Relaxed structures from a DFT study of the aqueous cleavage of the Si-O bond of SiF3-OSi(OH)2F (a cluster model of SiO2) by F⁻; 3 further explicit waters

They can include metastable forms and fragments. Learned potentials proposed many of the starting structures.

The reactants' complex (5 F, 8 H, 6 O and 2 Si atoms, charge -1, singlet), relaxed in B3LYP-D4 in a continuum of water:
21
pbc="F F F"
O 0.438 -2.163 0.233
Si 1.208 -1.281 -0.874
O 0.337 -0.69 -2.083
F 2.292 -2.266 -1.529
O 2.086 -0.096 -0.16
Si 2.521 1.039 0.846
F 2.303 2.518 0.319
F 1.982 0.892 2.329
F 4.107 0.943 1.017
F -1.316 1.083 -1.563
O -0.264 1.425 0.793
O -3.213 -0.477 -0.65
O -1.507 -0.926 1.486
H -1.095 -0.029 1.441
H -0.351 0.051 -1.907
H -0.688 1.428 -0.108
H -0.482 2.281 1.191
H -2.532 0.121 -1.062
H -3.285 -1.232 -1.254
H -2.211 -0.875 0.794
H -0.328 -1.746 0.742

The products' complex (5 F, 8 H, 6 O and 2 Si atoms, charge -1, singlet), relaxed in B3LYP-D4 in a continuum of water:
21
pbc="F F F"
O 1.414 2.162 0.317
Si 0.475 1.612 1.52
O -1.112 1.921 1.354
F 0.908 2.512 2.787
O 0.785 0.052 1.826
Si 1.058 -0.91 -2.031
F 2.384 -1.935 -2.234
F -0.289 0.111 -1.823
F 0.397 -1.964 -0.973
F 0.646 -1.111 -3.598
O 2.037 0.352 -1.551
O -2.352 -0.017 -0.085
O -1.357 -1.541 1.993
H 1.643 1.524 -0.41
H -1.66 1.285 0.828
H -1.172 -2.457 1.737
H 2.983 0.139 -1.519
H -1.727 -0.065 -0.84
H 0.023 -0.582 1.941
H -1.843 -1.152 1.23
H -3.24 0.063 -0.467

An intermediate (5 F, 8 H, 6 O and 2 Si atoms, charge -1, singlet), relaxed in B3LYP-D4 in a continuum of water:
21
pbc="F F F"
O -0.38 -2.425 0.038
Si -0.77 -1.013 0.708
O -0.761 -1.223 2.31
F -2.271 -0.608 0.251
O 0.19 0.179 0.182
Si 0.469 1.798 0.159
F 1.764 1.594 -0.928
F -0.807 2.126 1.251
F -0.277 2.741 -0.943
F 1.507 2.468 1.224
O 1.651 -0.14 -3.058
O -1.129 1.02 3.739
O 0.327 -2.457 -2.505
H -0.126 -2.449 -0.932
H -0.928 -0.439 2.901
H 2.568 -0.301 -3.326
H 1.712 0.465 -2.29
H -1.06 1.611 2.961
H -2.036 1.133 4.062
H -0.446 -2.466 -3.09
H 0.803 -1.612 -2.715

An intermediate (5 F, 8 H, 6 O and 2 Si atoms, charge -1, singlet), relaxed in B3LYP-D4 in a continuum of water:
21
pbc="F F F"
O -0.739 2.258 -0.994
Si -0.831 1.831 0.574
O 0.207 2.703 1.492
F -2.313 2.299 1.019
O -0.667 0.262 0.804
Si 0.38 -0.891 1.54
F 1.173 0.328 2.442
F -0.661 -1.252 2.8
F 1.552 -1.992 2.061
F -0.285 -2.118 0.548
O 1.638 -0.506 0.111
O 0.5 0.151 -2.179
O -1.405 -1.718 -1.887
H -0.267 1.607 -1.57
H 0.996 0.116 -3.011
H -2.286 -1.321 -1.806
H 0.753 2.126 2.063
H 1.264 -0.292 -0.799
H 2.326 -1.181 -0.005
H -1.111 -1.88 -0.964
H -0.224 -0.53 -2.24

A reactant or product on its own (4 F, 2 H, 3 O and 2 Si atoms, singlet), relaxed in B3LYP-D4 in a continuum of water:
11
pbc="F F F"
O -1.626 -0.254 -1.285
Si -0.56 0.776 -0.657
O 0.431 1.344 -1.794
F -1.292 1.997 0.077
O 0.223 -0.018 0.522
Si 0.811 -1.156 1.448
F -0.215 -2.343 1.649
F 2.135 -1.773 0.841
F 1.168 -0.588 2.879
H -2.148 -0.03 -2.071
H 1.074 2.046 -1.608
